Relaxed structures: Hf3Sr on amorphous ZrO2

The learned potential PET-MAD made the oxide and the electrode by melting and quenching. DFT then relaxed the atoms toward forces of 0.1 eV/Å.

A periodic stack of oxide and electrode (Hf29O84Sr10Zr42), relaxed in r2SCAN:
165
Lattice="10.5 0 0 0 10.5 0 0 0 24.2822" pbc="T T T"
Zr 2.919 2.21 0.247
Zr 0.755 6.101 0.18
Zr 3.622 8.989 0.263
Zr 9.312 9.439 0.462
O 7.868 7.833 0.729
Zr 9.902 2.412 0.839
Zr 6.583 1.198 0.921
O 0.302 4.319 1.014
O 3.131 0.357 1.082
O 4.947 2.759 1.19
O 0.027 7.805 1.154
O 7.741 2.904 1.286
O 0.005 0.399 1.55
Zr 6.445 4.448 1.73
O 4.78 5.696 1.79
O 5.085 8.685 1.757
O 7.703 10.116 1.923
O 1.983 6.082 1.983
O 2.389 8.749 2.128
O 2.208 2.418 2.188
Zr 6.841 8.141 2.505
Zr 1.744 0.192 2.629
O 7.477 5.952 2.604
Zr 3.808 7.219 2.787
O 5.902 1.085 2.898
O 10.099 2.921 2.931
Zr 1.295 4.257 2.974
Zr 0.722 7.657 3.119
Zr 4.318 2.424 3.217
O 5.989 3.735 3.549
O 9.216 7.997 3.597
O 3.255 4.195 3.712
O 0.103 5.789 3.768
Zr 7.444 0.212 4.049
O 9.416 0.644 4.113
O 3.111 0.831 4.051
O 5.457 7.499 4.068
Zr 8.661 6.096 4.195
O 1.005 9.454 4.192
O 2.445 7.213 4.435
Zr 9.674 2.56 4.874
O 1.076 3.662 5.021
O 8.493 4.305 5.258
O 7.61 1.925 5.419
O 4.546 2.468 5.381
O 5.827 10.382 5.485
Zr 6.487 3.649 5.669
O 7.67 6.883 5.685
Zr 6.213 8.323 5.732
Zr 10.133 9.83 5.718
Zr 3.031 4.021 5.755
Zr 3.982 0.438 5.875
O 4.957 4.995 5.925
O 8.144 9.55 5.865
O 0.146 1.322 6.188
Zr 2.32 7.694 6.441
O 4.013 8.877 6.504
O 0.284 8.003 6.747
O 2.777 5.739 6.934
O 2.493 2.872 7.399
Sr 7.38 0.659 7.513
O 6.07 7.281 7.761
Hf 4.907 5.622 7.852
Sr 8.44 6.237 7.858
Hf 1.134 1.282 7.953
Sr 1.443 4.765 8.714
Hf 3.474 9.815 8.68
Hf 0.53 8.876 8.768
Hf 4.035 2.237 8.858
Hf 6.618 3.407 9.513
Hf 5.818 7.904 9.725
Hf 9.498 0.517 10.131
Hf 2.801 7.583 10.307
Hf 6.267 0.473 10.505
Hf 9.654 3.321 10.749
Hf 1.929 0.958 10.844
Hf 4.419 5.161 10.779
Hf 8.547 8.397 10.954
Hf 7.569 5.534 11.34
Hf 0.302 6.246 11.636
Hf 4.607 2.161 12.106
Hf 2.022 3.76 12.207
Hf 0.909 9.046 12.224
Hf 4.077 9.678 12.24
Hf 7.464 2.628 12.537
Hf 6.055 7.5 12.767
Hf 10.1 1.2 12.953
Hf 2.962 6.737 13.09
Hf 7.344 10.102 13.12
Hf 5.088 4.715 13.399
Hf 9.803 4.287 13.573
Hf 8.958 7.355 13.573
Hf 2.398 1.08 13.797
Sr 5.778 1.713 15.755
Sr 2.527 4.335 15.815
Sr 1.1 8.714 15.782
Sr 6.871 5.468 16.094
Sr 4.594 8.445 16.101
Sr 9.942 1.588 16.417
Sr 8.151 9.054 16.739
O 6.14 3.544 17.446
O 6.438 7.475 17.372
O 4.825 0.142 17.628
O 1.371 5.223 17.739
O 4.076 5.296 17.662
O 0.793 10.469 17.655
O 10.049 8.025 17.751
O 2.654 8.523 17.791
O 7.729 1.256 17.858
Zr 2.776 0.47 18.036
Zr 10.059 6.07 18.068
O 9.798 3.216 18.183
O 2.833 2.539 18.322
O 8.074 5.499 18.41
Zr 7.741 3.288 18.736
Zr 2.835 6.583 18.804
Zr 4.564 3.788 18.904
Zr 6.287 0.315 19.029
Zr 1.07 3.572 19.141
O 7.536 9.128 19.14
Zr 0.93 8.867 19.21
Zr 6.658 6.951 19.261
O 4.699 7.367 19.535
O 5.957 2.197 19.59
O 6.013 4.955 19.843
O 2.024 0.178 19.939
O 2.755 4.753 19.935
O 10.408 5.134 19.957
O 2.412 7.716 20.58
O 10.015 8.138 20.627
O 4.831 10.166 20.587
O 8.326 3.355 20.717
O 1.202 2.807 21.01
Zr 8.442 9.391 20.991
O 7.168 0.549 21.123
O 4.477 3.222 21.148
O 6.663 7.975 21.227
O 9.786 0.565 21.297
Zr 4.358 8.32 21.342
O 7.701 5.712 21.744
Zr 9.622 4.938 21.813
Zr 1.389 0.537 21.899
Zr 5.141 1.28 21.882
Zr 2.658 4.022 21.895
Zr 6.026 4.493 21.891
Zr 8.469 1.885 22.148
O 4.303 5.628 22.065
Zr 1.044 8.047 22.207
O 1.106 5.343 22.432
O 3.171 1.717 22.53
O 2.921 9.454 22.48
O 6.51 2.626 22.714
O 8.259 9.06 22.943
O 9.383 3.414 23.157
O 9.593 6.618 23.153
Zr 7.335 7.226 23.169
O 5.074 7.862 23.34
O 0.383 9.611 23.279
O 5.379 0.404 23.731
O 2.387 7.257 23.759
O 1.019 1.919 23.858
O 6.252 5.355 23.913
O 3.038 4.224 23.953
O 8.531 0.978 24.084
Zr 4.144 6.048 24.173

A periodic stack of oxide and electrode (Hf29O84Sr10Zr42), relaxed in r2SCAN:
165
Lattice="10.5 0 0 0 10.5 0 0 0 24.3367" pbc="T T T"
O 2.978 9.034 0.063
Zr 1.956 3.424 0.245
O 5.947 9.89 0.333
Zr 7.122 1.245 0.371
Zr 6.614 5.975 0.45
O 2.781 1.596 0.64
Zr 9.218 3.609 0.647
O 0.479 4.935 0.825
O 2.674 6.79 1.346
Zr 9.001 9.138 1.299
O 10.463 7.548 1.372
O 5.32 1.419 1.505
O 0.131 2.465 1.521
O 8.408 5.391 1.543
O 7.562 2.945 1.651
Zr 1.865 8.828 1.764
O 3.121 3.747 2.014
O 0.248 10.074 2.047
O 5.656 5.277 2.109
O 8.257 0.436 2.186
O 7.874 8.126 2.521
O 3.239 10.228 2.506
Zr 3.744 1.855 2.568
Zr 10.303 5.916 2.685
Zr 3.649 5.588 2.756
Zr 10.238 1.284 3.143
Zr 7.19 4.327 3.301
O 5.886 9.772 3.541
O 5.761 2.854 3.658
O 1.603 5.473 3.708
O 2.078 8.325 3.722
Zr 6.899 1.02 3.772
O 9.227 4.633 3.825
O 1.5 2.334 3.904
O 4.357 7.167 3.85
O 8.635 2.137 4.124
Zr 4.028 9.193 4.231
O 10.003 7.129 4.257
O 6.872 6.218 4.426
Zr 7.187 8.334 4.368
O 4.004 1.279 4.547
O 3.947 4.621 4.645
O 8.083 10.08 4.948
O 0.204 0.304 4.977
Zr 1.625 3.904 5.266
Zr 1.369 7.156 5.269
Zr 2.058 0.892 5.52
O 7.239 4.032 5.577
Zr 8.666 5.795 5.582
Zr 5.007 2.982 5.655
O 5.532 8.384 5.707
O 6.47 1.479 5.785
Zr 4.982 6.337 5.791
O 3.16 9.759 5.957
O 0.472 5.449 6.196
O 8.356 7.844 6.204
Zr 8.616 2.477 6.31
O 2.914 2.767 6.405
O 0.205 2.869 6.36
Zr 9.533 9.64 6.396
O 3.062 6.726 6.456
O 0.664 8.493 6.484
O 5.042 4.585 7.023
Sr 5.927 10.221 7.378
O 8.96 0.911 7.731
Hf 6.976 4.616 7.843
Hf 10.008 4.832 8.008
Sr 2.448 8.668 8.099
Hf 8.047 7.303 8.216
Sr 1.17 1.851 8.502
Sr 3.468 5.145 8.862
Hf 8.161 2.392 9.448
Hf 9.112 9.875 9.46
Hf 0.071 6.899 10.328
Hf 5.736 7.661 10.404
Hf 6.688 0.152 10.841
Hf 7.705 5.395 10.792
Hf 5.435 3.103 10.943
Hf 10.343 3.944 10.908
Hf 3.976 10.211 11.142
Hf 1.002 9.733 11.222
Hf 2.577 2.163 11.659
Hf 9.28 0.858 12.03
Hf 8.572 8.392 11.97
Hf 2.961 7.723 12.246
Hf 2.394 4.958 12.395
Hf 7.869 3.17 12.574
Hf 5.482 5.384 12.923
Hf 9.926 5.826 13.008
Hf 5.803 8.686 13.027
Hf 5.378 1.195 13.387
Hf 0.567 2.821 13.646
Hf 2.472 0.25 13.654
Hf 3.559 3.285 14.47
Hf 3.623 6.421 14.868
Sr 0.829 8.403 14.993
Sr 8.147 10.434 15.189
Hf 1.157 4.949 15.419
Hf 4.383 9.481 15.462
Sr 7.59 6.995 15.552
Sr 6.929 3.342 16.067
O 7.857 8.945 17.243
Sr 0.419 2.106 17.407
O 0.803 4.602 17.447
O 4.184 10.091 17.373
O 1.208 8.749 17.751
Zr 1.855 6.63 17.878
O 5.545 3.597 18.078
O 8.531 3.628 18.082
Sr 5.028 6.11 18.079
Zr 9.625 8.511 18.173
Zr 6.066 9.57 18.185
O 9.627 0.232 18.256
Zr 9.913 5.126 18.824
O 8.579 6.721 18.773
Zr 2.694 9.777 18.789
Zr 3.762 3.183 19.004
O 6.886 0.731 19.102
O 2.465 1.575 19.068
O 3.013 5.045 19.071
O 3.336 7.85 19.163
O 6.145 7.882 19.341
Zr 7.067 3.44 19.539
O 4.591 10.03 19.917
O 0.898 6.596 19.974
Zr 8.798 0.375 20.093
O 9.584 8.954 20.168
O 0.462 3.904 20.316
O 6.088 5.083 20.392
O 5.253 2.644 20.494
O 8.539 4.652 20.537
O 1.603 10.018 20.519
Zr 7.681 6.59 20.623
O 7.842 2.179 20.948
Zr 4.555 8.103 20.912
O 3.034 3.396 21.024
Zr 1.938 5.168 21.018
O 10.253 1.37 21.073
Zr 5.744 0.737 21.209
Zr 1.821 1.587 21.214
Zr 0.704 8.269 21.442
O 7.383 10.043 21.471
O 3.929 6.001 21.656
O 9.253 7.008 21.819
O 6.326 7.396 21.849
Zr 9.46 3.197 21.852
O 2.765 8.147 21.949
Zr 4.887 4.234 22.091
O 3.282 0.976 22.322
O 5.012 9.559 22.369
O 1.294 6.182 22.704
O 0.965 2.916 22.82
O 5.757 1.562 23.117
O 9.262 4.735 23.22
Zr 6.87 8.901 23.176
O 0.206 8.54 23.308
O 6.323 4.62 23.389
O 8.599 2.289 23.595
O 3.383 4.513 23.613
Zr 3.21 6.987 23.643
Zr 10.008 6.596 23.742
O 8.33 10.144 24.018
Zr 4.127 0.238 24.081
O 5.146 7.171 24.179
O 8.032 7.478 24.241

A periodic stack of oxide and electrode (Hf29O84Sr10Zr42), relaxed in r2SCAN:
165
Lattice="10.5 0 0 0 10.5 0 0 0 24.8123" pbc="T T T"
O 2.327 2.068 0.06
Zr 6.864 9.331 0.082
Zr 3.323 4.033 0.225
Zr 6.909 2.081 0.339
O 8.858 3.144 0.33
O 1.07 8.053 0.349
O 5.028 5.247 0.363
O 0.241 0.877 0.789
O 8.034 0.45 0.854
O 8.823 8.587 0.865
O 5.447 0.209 1.096
O 2.286 5.528 1.116
O 7.263 5.984 1.284
O 2.819 10.198 1.368
O 9.996 5.799 1.573
O 0.713 3.337 1.741
O 3.865 7.953 1.833
Zr 5.285 6.567 1.944
Zr 1.835 1.599 2.135
O 6.418 8.368 2.053
O 6.638 2.943 2.155
Zr 1.67 8.536 2.236
O 3.431 3.404 2.319
Zr 9.157 3.829 2.265
Zr 9.46 10.381 2.284
Zr 8.573 7.148 2.399
Zr 4.631 9.678 2.74
Zr 1.73 4.785 3.017
O 10.19 8.332 3.105
O 0.987 10.452 3.117
O 9.364 1.994 3.192
O 3.567 0.966 3.334
Zr 5.081 2.398 3.341
O 8.139 5.169 3.416
O 1.736 6.785 3.39
O 5.96 0.559 3.826
O 5.344 6.24 3.886
O 10.424 4.389 4.054
O 3.138 9.005 4.077
O 8.595 10.012 4.121
O 1.676 2.319 4.215
O 8.14 7.347 4.642
Zr 2.084 0.14 4.923
O 2.561 4.936 4.944
Zr 10.243 2.446 5.065
O 4.964 3.172 5.157
Zr 8.919 5.444 5.222
Zr 9.763 8.697 5.292
Zr 2.172 7.085 5.37
Zr 7.101 10.354 5.413
O 0.119 0.588 5.724
Zr 5.919 6.958 5.694
O 8.535 3.402 5.775
O 1.272 8.88 5.786
O 5.777 8.969 5.771
O 10.474 6.624 5.88
Zr 2.903 3.287 6.15
O 3.946 7.067 6.288
O 2.934 1.127 6.43
Zr 6.544 3.234 6.582
O 7.279 5.529 6.592
O 0.879 3.174 6.686
O 8.514 9.336 6.675
O 6.694 1.249 6.772
O 2.978 4.494 7.848
Sr 4.658 10.474 7.842
Sr 0.823 1.135 8.113
Hf 3.856 6.331 8.203
Sr 0.565 5.174 8.26
Hf 6.693 5.428 8.663
Sr 8.502 9.358 9.061
Hf 4.185 3.417 9.268
Hf 6.96 2.395 9.979
Hf 2.119 8.272 10.129
Hf 5.252 7.829 10.489
Hf 2.769 0.479 10.937
Hf 8.879 4.246 11.149
Hf 8.012 7.046 11.178
Hf 1.723 3.25 11.423
Hf 3.287 6.044 11.421
Hf 5.953 4.798 11.456
Hf 6.004 10.384 11.592
Hf 9.703 1.125 11.775
Hf 0.439 6.196 12.089
Hf 4.543 2.375 12.274
Hf 0.556 9.23 12.816
Hf 3.402 8.874 12.934
Hf 7.439 2.261 12.965
Hf 8.091 9.007 13.448
Hf 5.558 7.012 13.497
Hf 10.302 3.497 13.611
Hf 1.951 1.29 13.748
Hf 3.024 4.448 13.743
Hf 8.28 5.85 13.707
Hf 5.815 4.12 14.44
Hf 9.594 0.705 14.87
Sr 5.447 0.299 15.197
Sr 1.341 6.494 15.467
Hf 1.447 9.677 15.797
Hf 9.054 8.604 16.452
Sr 8.58 4.081 16.821
Sr 5.686 6.853 17.081
Sr 2.116 2.324 17.178
O 1.005 5.793 17.699
O 8.213 7.158 17.707
O 1.933 10.216 17.763
O 4.514 1.364 18.112
O 3.559 4.29 18.166
O 3.615 7.608 18.316
Zr 3.855 9.7 18.383
Sr 7.121 1.077 18.465
O 5.899 9.28 18.459
O 6.657 3.618 18.559
Zr 10.434 10.257 18.703
Zr 2.592 5.963 18.938
Zr 10.117 6.771 18.86
O 9.212 4.713 19.14
Zr 4.67 3.063 19.229
Zr 7.658 8.489 19.322
O 1.048 1.6 19.536
O 6.231 6.363 19.525
Zr 10.305 3.116 20.041
O 1.255 7.266 19.992
O 1.22 4.556 20.131
Zr 7.409 4.689 20.15
O 8.545 10.255 20.184
O 3.595 10.3 20.285
O 8.789 7.094 20.51
O 0.926 9.806 20.631
O 3.6 5.586 20.714
O 3.396 2.676 20.776
O 6.118 1.095 20.932
O 5.733 3.838 20.921
O 8.531 2.788 21.006
Zr 5.219 6.668 21.232
Zr 2.045 0.944 21.283
O 6.511 8.487 21.278
O 3.833 8.124 21.673
Zr 1.679 8.239 21.796
Zr 5.039 9.886 21.761
Zr 8.129 0.831 21.886
Zr 2.191 4.431 21.931
O 0.989 2.612 22.05
O 6.934 5.812 22.051
Zr 5.218 2.587 22.445
Zr 8.364 7.529 22.477
O 3.85 0.983 22.573
O 1.795 6.322 22.706
O 10.39 7.964 22.875
O 3.856 4.068 23.037
O 1.762 10.016 23.097
O 9.711 1.088 23.151
O 8.315 9.477 23.195
O 6.617 0.909 23.348
O 6.752 3.497 23.565
O 9.046 5.925 23.707
O 4.971 9.423 23.76
O 1.229 4.276 23.946
O 6.782 7.466 23.936
Zr 7.035 5.398 24.209
Zr 0.228 2.464 24.278
Zr 10.325 9.664 24.264
Zr 0.512 6.232 24.448
Zr 3.811 0.442 24.57
O 4.81 2.314 24.707

A periodic stack of oxide and electrode (Hf29O84Sr10Zr42), relaxed in r2SCAN:
165
Lattice="10.5 0 0 0 10.5 0 0 0 24.7065" pbc="T T T"
O 8.432 0.406 0.041
O 6.159 4.255 0.115
Zr 7.975 5.469 0.127
O 8.769 3.299 0.211
Zr 7.486 9.11 0.185
Zr 4.161 9.53 0.314
Zr 6.951 1.88 0.401
Zr 4.72 5.869 0.405
O 0.223 1.609 0.965
O 8.659 7.434 1.098
O 0.685 4.168 1.192
O 3.89 7.593 1.266
O 0.063 9.43 1.313
O 0.825 6.886 1.465
O 2.848 10.313 1.576
O 5.216 1.777 1.688
O 3.487 4.642 1.664
O 5.857 9.208 1.717
O 8.397 4.872 2.113
O 5.936 6.237 2.122
Zr 9.506 3.053 2.197
Zr 1.143 0.373 2.417
O 7.727 2.065 2.384
Zr 1.609 5.314 2.573
Zr 9.821 8.012 2.701
Zr 4.052 2.865 2.835
Zr 6.586 0.363 2.995
Zr 4.962 7.819 3.027
O 8.375 9.646 3.207
O 2.31 1.928 3.346
O 10.24 1.589 3.58
Zr 7.157 5.392 3.572
O 0.096 4.23 3.676
O 5.433 4.105 3.857
O 0.624 6.739 3.9
O 3.246 7.034 3.884
O 0.563 9.406 3.97
O 8.51 6.869 4.143
O 5.276 9.487 4.192
O 5.066 1.579 4.295
O 2.665 4.383 4.333
O 5.857 6.706 4.766
Zr 9.324 0.081 4.906
Zr 0.986 2.757 4.997
O 7.903 4.131 4.994
O 7.611 1.122 5.067
Zr 1.921 7.973 5.206
Zr 4.16 5.444 5.274
Zr 9.937 5.709 5.341
Zr 6.326 2.822 5.394
Zr 4.569 0.069 5.793
O 2.744 9.698 5.91
O 0.15 1.168 6.047
Zr 7.19 7.638 6.239
O 0.134 4.082 6.296
O 8.572 9.18 6.256
O 5.253 4.25 6.439
O 0.582 7.123 6.364
O 3.378 6.873 6.517
O 8.55 6.226 6.809
O 5.571 1.524 6.913
O 5.579 9.097 6.866
Sr 7.447 0.193 7.845
Sr 1.565 0.555 7.886
Hf 4.513 7.716 8.01
Sr 8.892 4.097 8.194
Sr 9.88 7.722 8.353
Sr 4.474 3.38 8.465
Hf 1.746 5.475 9.964
Sr 4.946 0.203 10.345
Hf 7.069 7.463 10.304
Hf 2.283 8.441 10.411
Hf 9.93 0.031 10.682
Hf 0.415 2.783 10.874
Hf 4.299 6.275 10.933
Hf 6.541 4.52 11.203
Hf 7.947 2.017 11.411
Hf 9.411 5.514 11.572
Hf 3.194 3.589 11.872
Hf 1.971 0.493 12.12
Hf 10.305 8.347 12.208
Hf 7.649 9.746 12.624
Hf 1.955 6.39 12.749
Hf 7.065 6.771 13.093
Hf 5.63 2.008 13.326
Sr 4.357 8.833 13.294
Hf 9.904 1.079 13.459
Hf 0.617 3.861 13.684
Hf 7.984 3.911 13.994
Hf 4.784 4.822 13.975
Hf 9.847 6.416 14.351
Hf 2.959 2.278 14.583
Hf 7.757 1.085 15.435
Hf 8.295 8.572 15.358
Sr 1.058 9.444 15.763
Hf 5.6 3.131 16.185
Hf 6.675 6.027 16.157
Sr 2.322 5.353 16.29
Hf 9.999 3.006 16.4
Sr 5.206 9.256 16.464
Hf 9.498 5.897 17.269
O 8.332 1.877 17.372
O 5.741 7.016 17.77
O 0.756 2.373 17.941
O 0.934 9.592 18.182
O 5.657 3.12 18.306
O 0.767 6.298 18.412
O 3.216 1.046 18.508
O 3.411 8.289 18.477
O 5.867 10.145 18.537
Zr 7.842 0.253 18.647
Zr 7.807 3.559 18.678
O 2.988 4.644 18.829
Zr 4.179 6.468 19.005
Zr 1.083 0.854 19.23
Zr 0.745 4.179 19.156
Zr 7.365 7.12 19.171
Zr 3.925 2.786 19.349
O 8.371 8.811 19.345
O 8.756 5.626 19.384
Zr 1.257 8.042 19.401
Zr 4.171 10.01 19.546
O 9.659 0.603 19.787
O 9.553 3.35 19.964
O 5.652 6.402 20.348
O 1.94 2.418 20.435
O 2.243 9.842 20.545
O 2.848 7.04 20.655
O 4.516 1.26 20.803
O 7.238 3.729 20.821
O 7.291 0.206 20.856
O 0.684 5.201 21.039
O 0.14 8.266 21
Zr 8.558 1.913 21.225
O 4.076 3.847 21.196
O 4.883 9.008 21.195
O 7.95 7.183 21.345
Zr 8.823 9.155 21.433
Zr 8.996 5.068 21.462
Zr 2.529 5.306 21.9
Zr 5.735 0.325 22.33
O 9.538 0.388 22.311
Zr 6.027 7.258 22.345
Zr 2.756 8.665 22.259
Zr 2.921 1.986 22.372
O 9.584 3.339 22.44
Zr 5.83 3.816 22.485
O 7.017 2.003 22.804
O 7.342 5.248 22.791
O 6.987 9.086 22.806
O 3.566 0.02 23.044
O 4.624 5.58 23.002
O 2.102 3.831 23.198
O 1.952 6.751 23.174
O 1.175 1.513 23.345
O 4.62 2.375 23.335
O 4.316 8.098 23.491
O 9.358 8.662 23.603
O 9.765 5.7 23.7
O 1.427 9.149 23.719
Zr 10.385 0.052 24.124
Zr 0.288 3.273 24.063
Zr 0.329 7.395 24.296
O 5.836 0.083 24.383
O 6.518 7.007 24.393

A periodic stack of oxide and electrode (Hf29O84Sr10Zr42), relaxed in r2SCAN:
165
Lattice="10.5 0 0 0 10.5 0 0 0 24.4254" pbc="T T T"
Zr 1.672 2.395 0.1
Zr 9.561 0.265 0.242
Zr 1.871 8.118 0.227
Zr 7.398 3.019 0.346
O 0.212 9.14 0.439
Zr 9.586 5.661 0.523
O 5.667 9.722 0.821
O 3.086 4.105 0.869
O 5.685 4.464 1.148
O 5.788 1.797 1.197
O 0.53 3.894 1.16
O 0.761 6.57 1.152
O 6.017 7.163 1.169
O 3.379 6.702 1.284
O 3.074 1.648 1.407
O 0.487 1.263 1.517
O 2.871 9.291 1.53
O 8.359 1.653 1.663
O 8.412 4.358 1.66
O 8.701 6.892 1.91
O 8.434 9.651 1.851
Zr 4.393 3.058 2.165
Zr 6.807 0.254 2.279
Zr 1.916 5.263 2.28
Zr 4.508 8.229 2.276
Zr 6.95 5.835 2.464
Zr 9.984 2.755 2.709
Zr 2.181 0.383 2.863
Zr 9.286 8.32 3.25
O 3.315 4.192 3.527
O 0.23 4.605 3.536
O 5.864 9.242 3.481
O 6.421 4.138 3.624
O 3.859 1.663 3.719
O 5.213 6.724 3.68
O 0.562 9.688 3.678
O 1.172 2.116 3.783
O 2.424 6.599 3.79
O 3.363 9.261 4.036
O 6.36 1.13 4.096
O 7.889 6.73 4.16
O 9.11 1.713 4.39
O 10.477 7.249 4.53
O 8.268 9.268 4.744
Zr 4.581 0.161 4.928
Zr 3.927 5.698 5.067
Zr 6.611 7.872 5.136
Zr 1.762 8.162 5.074
Zr 0.305 0.694 5.269
Zr 2.704 2.704 5.287
Zr 10.492 5.403 5.417
Zr 6.77 4.154 5.528
Zr 7.671 0.677 5.639
O 4.575 3.842 5.908
O 1.93 4.666 5.889
O 6.017 5.984 6.08
O 8.754 4.629 6.214
O 3.365 7.267 6.191
O 6.033 9.861 6.209
O 1.135 9.573 6.424
O 3.836 1.24 6.499
O 1.114 2.073 6.526
O 7.064 2.397 6.62
O 9.308 0.494 6.805
Sr 9.712 8.76 7.735
Sr 9.453 2.669 7.935
Sr 5.123 2.572 8.109
Sr 2.248 6.054 8.097
Sr 2.122 0.499 8.213
Sr 7.505 5.864 8.333
Sr 5.578 8.961 8.496
Hf 10.203 6.084 10.926
Hf 3.955 6.17 11.221
Hf 1.701 8.786 11.227
Hf 9.027 8.854 11.235
Hf 7.124 0.795 11.296
Hf 8.391 3.542 11.313
Hf 1.757 3.775 11.313
Hf 0.043 1.129 11.446
Hf 5.482 3.448 11.373
Hf 3.241 1.083 11.635
Hf 6.985 6.484 11.678
Hf 5.039 9.05 11.794
Hf 1.78 6.512 13.102
Hf 3.757 4.202 13.482
Hf 10.104 4.376 13.481
Hf 9.193 7.031 13.546
Hf 5.407 1.443 13.696
Hf 7.321 9.38 13.733
Hf 0.047 9.685 13.69
Hf 8.645 1.756 13.871
Hf 1.466 2.049 13.924
Hf 3.097 9.524 13.932
Hf 5.013 7 14.034
Hf 6.903 4.387 14.063
Hf 3.435 1.248 16.011
Sr 1.56 6.668 16.221
Hf 5.233 9.579 16.182
Hf 4.427 4.144 16.287
Hf 6.643 1.883 16.389
Hf 9.05 3.549 16.371
Sr 8.276 7.228 16.627
Sr 10.209 0.272 17.128
O 2.043 0.876 17.559
O 1.839 4.863 18.032
O 10.229 6.89 17.961
O 10.318 2.793 18.093
O 4.486 5.132 18.07
O 7.063 1.043 18.226
O 2.333 7.796 18.227
Zr 2.046 2.802 18.27
O 5.16 9.377 18.326
O 8.41 4.513 18.4
O 6.79 6.892 18.36
Zr 2.925 9.717 18.491
Zr 6.413 4.967 18.761
Zr 10.399 5.041 18.887
Zr 8.337 2.412 19.15
Zr 3.041 6.187 19.297
Zr 5.324 1.04 19.437
O 0.989 9.838 19.376
O 3.55 2.419 19.522
O 8.668 8.791 19.468
O 6.334 2.98 19.669
Zr 0.206 7.966 19.655
Zr 6.41 8.339 19.663
O 4.649 7.382 20.213
O 3.398 9.974 20.505
O 6.623 10.264 20.489
O 0.445 4.011 20.553
O 9.277 1.122 20.654
O 9.758 6.341 20.655
O 2.964 4.852 20.832
O 6.604 5.325 20.802
O 1.477 1.723 20.95
O 1.991 7.478 20.898
O 8.444 3.476 21.164
Zr 8.492 9.824 21.291
O 4.969 1.76 21.486
Zr 3.15 2.876 21.527
Zr 1.484 10.299 21.495
O 7.346 7.921 21.642
O 10.357 9.052 21.59
Zr 1.198 5.603 21.713
Zr 6.367 3.406 21.763
Zr 10.176 2.61 21.943
Zr 8.21 5.972 21.987
Zr 3.789 8.031 21.957
O 5.201 9.484 22.723
O 1.521 3.587 22.838
O 4.592 4.063 22.774
O 10.037 5.327 22.997
O 2.463 9.235 23.024
O 5.224 6.989 23.096
O 0.535 0.909 23.197
O 6.668 1.887 23.222
O 2.636 6.548 23.211
O 3.2 1.574 23.261
O 7.315 4.503 23.318
O 8.104 9.906 23.409
Zr 5.015 0.769 23.553
O 9.216 2.432 23.823
O 8.219 6.913 23.833
Zr 6.696 8.312 23.834
Zr 4.423 5.51 24.211
